Relaxed surfaces of Ni3Pt2Te (P4/nmm)

Miller indices refer to the conventional cell with roughly a = 3.8 Å, c = 13.1 Å. A slab's termination, or an adsorbate's site, needn't be the most stable one. Unless it was free, the lattice is the bulk crystal's, which may come from another functional.

A (001) slab with H added as an adsorbate (HNi24Pt16Te8, net moment 18.2 μB), relaxed in r2SCAN with the first 28 atoms held:
49
Lattice="7.6225 0 0 0 7.6225 0 0 0 24.6974" pbc="T T F"
Te 0.953 0.953 5.878
Te 4.764 0.953 5.878
Te 0.953 4.764 5.878
Te 4.764 4.764 5.878
Ni 2.858 0.953 7.498
Ni 6.67 0.953 7.498
Ni 0.953 2.858 7.498
Ni 4.764 2.858 7.498
Ni 2.858 4.764 7.498
Ni 6.67 4.764 7.498
Ni 0.953 6.67 7.498
Ni 4.764 6.67 7.498
Pt 0.953 0.953 9.303
Pt 4.764 0.953 9.303
Pt 2.858 2.858 9.332
Pt 6.67 2.858 9.332
Pt 0.953 4.764 9.303
Pt 4.764 4.764 9.303
Pt 2.858 6.67 9.332
Pt 6.67 6.67 9.332
Ni 2.858 0.953 11.099
Ni 6.67 0.953 11.099
Ni 0.953 2.858 11.099
Ni 4.764 2.858 11.099
Ni 2.858 4.764 11.099
Ni 6.67 4.764 11.099
Ni 0.953 6.67 11.099
Ni 4.764 6.67 11.099
Pt 4.763 4.765 12.804
Pt 0.953 0.953 12.86
Pt 4.764 0.954 12.913
Pt 2.853 2.854 12.905
Pt 6.675 2.853 12.904
Pt 0.952 4.764 12.913
Pt 2.854 6.675 12.905
Pt 6.674 6.675 12.905
Ni 2.854 0.952 14.711
Ni 6.675 0.952 14.71
Ni 0.953 2.853 14.71
Ni 4.764 2.895 14.736
H 4.783 4.736 14.728
Ni 2.89 4.764 14.734
Ni 6.634 4.763 14.735
Ni 4.764 6.64 14.734
Ni 0.953 6.674 14.711
Te 2.837 2.836 16.339
Te 6.693 2.835 16.339
Te 2.838 6.69 16.338
Te 6.691 6.69 16.339

A (001) slab with CO added as an adsorbate (CNi24OPt16Te8, net moment 19.4 μB), relaxed in r2SCAN with the first 28 atoms held:
50
Lattice="7.6225 0 0 0 7.6225 0 0 0 24.6974" pbc="T T F"
Te 0.953 0.953 5.878
Te 4.764 0.953 5.878
Te 0.953 4.764 5.878
Te 4.764 4.764 5.878
Ni 2.858 0.953 7.498
Ni 6.67 0.953 7.498
Ni 0.953 2.858 7.498
Ni 4.764 2.858 7.498
Ni 2.858 4.764 7.498
Ni 6.67 4.764 7.498
Ni 0.953 6.67 7.498
Ni 4.764 6.67 7.498
Pt 0.953 0.953 9.303
Pt 4.764 0.953 9.303
Pt 2.858 2.858 9.332
Pt 6.67 2.858 9.332
Pt 0.953 4.764 9.303
Pt 4.764 4.764 9.303
Pt 2.858 6.67 9.332
Pt 6.67 6.67 9.332
Ni 2.858 0.953 11.099
Ni 6.67 0.953 11.099
Ni 0.953 2.858 11.099
Ni 4.764 2.858 11.099
Ni 2.858 4.764 11.099
Ni 6.67 4.764 11.099
Ni 0.953 6.67 11.099
Ni 4.764 6.67 11.099
Pt 0.953 0.953 12.882
Pt 4.764 0.953 12.865
Pt 2.858 2.858 12.916
Pt 6.67 2.858 12.884
Pt 0.953 4.764 12.865
Pt 4.764 4.764 12.88
Pt 2.858 6.67 12.884
Pt 6.67 6.67 12.916
Ni 2.861 0.948 14.706
Ni 6.667 0.957 14.706
Ni 0.948 2.861 14.706
Ni 4.769 2.856 14.703
Ni 2.857 4.769 14.703
Ni 6.671 4.76 14.703
Ni 0.957 6.667 14.707
Ni 4.76 6.671 14.702
Te 2.86 2.86 16.311
Te 6.669 2.86 16.324
Te 2.861 6.668 16.325
Te 6.668 6.668 16.311
C 0.975 1.184 19.136
O 1.039 1.71 20.13

A (001) slab with CO added as an adsorbate (CNi24OPt16Te8, net moment 18.9 μB), relaxed in r2SCAN with the first 28 atoms held:
50
Lattice="7.6225 0 0 0 7.6225 0 0 0 24.6974" pbc="T T F"
Te 0.953 0.953 5.878
Te 4.764 0.953 5.878
Te 0.953 4.764 5.878
Te 4.764 4.764 5.878
Ni 2.858 0.953 7.498
Ni 6.67 0.953 7.498
Ni 0.953 2.858 7.498
Ni 4.764 2.858 7.498
Ni 2.858 4.764 7.498
Ni 6.67 4.764 7.498
Ni 0.953 6.67 7.498
Ni 4.764 6.67 7.498
Pt 0.953 0.953 9.303
Pt 4.764 0.953 9.303
Pt 2.858 2.858 9.332
Pt 6.67 2.858 9.332
Pt 0.953 4.764 9.303
Pt 4.764 4.764 9.303
Pt 2.858 6.67 9.332
Pt 6.67 6.67 9.332
Ni 2.858 0.953 11.099
Ni 6.67 0.953 11.099
Ni 0.953 2.858 11.099
Ni 4.764 2.858 11.099
Ni 2.858 4.764 11.099
Ni 6.67 4.764 11.099
Ni 0.953 6.67 11.099
Ni 4.764 6.67 11.099
Pt 0.923 0.953 12.91
Pt 4.77 0.953 12.866
Pt 6.665 2.843 12.892
Pt 2.853 2.854 12.883
Pt 0.949 4.764 12.865
Pt 4.76 4.764 12.881
Pt 2.853 6.674 12.883
Pt 6.665 6.685 12.892
Ni 2.886 0.953 14.675
Ni 0.953 2.879 14.662
Ni 4.76 2.859 14.657
Ni 2.859 4.764 14.675
Ni 6.662 4.764 14.664
Ni 0.953 6.649 14.662
Ni 4.76 6.669 14.657
Te 6.657 2.826 16.241
Te 6.657 6.702 16.241
Te 2.862 2.87 16.31
Te 2.862 6.659 16.31
Ni 0.923 0.953 16.45
C 0.903 0.953 18.212
O 0.88 0.953 19.355
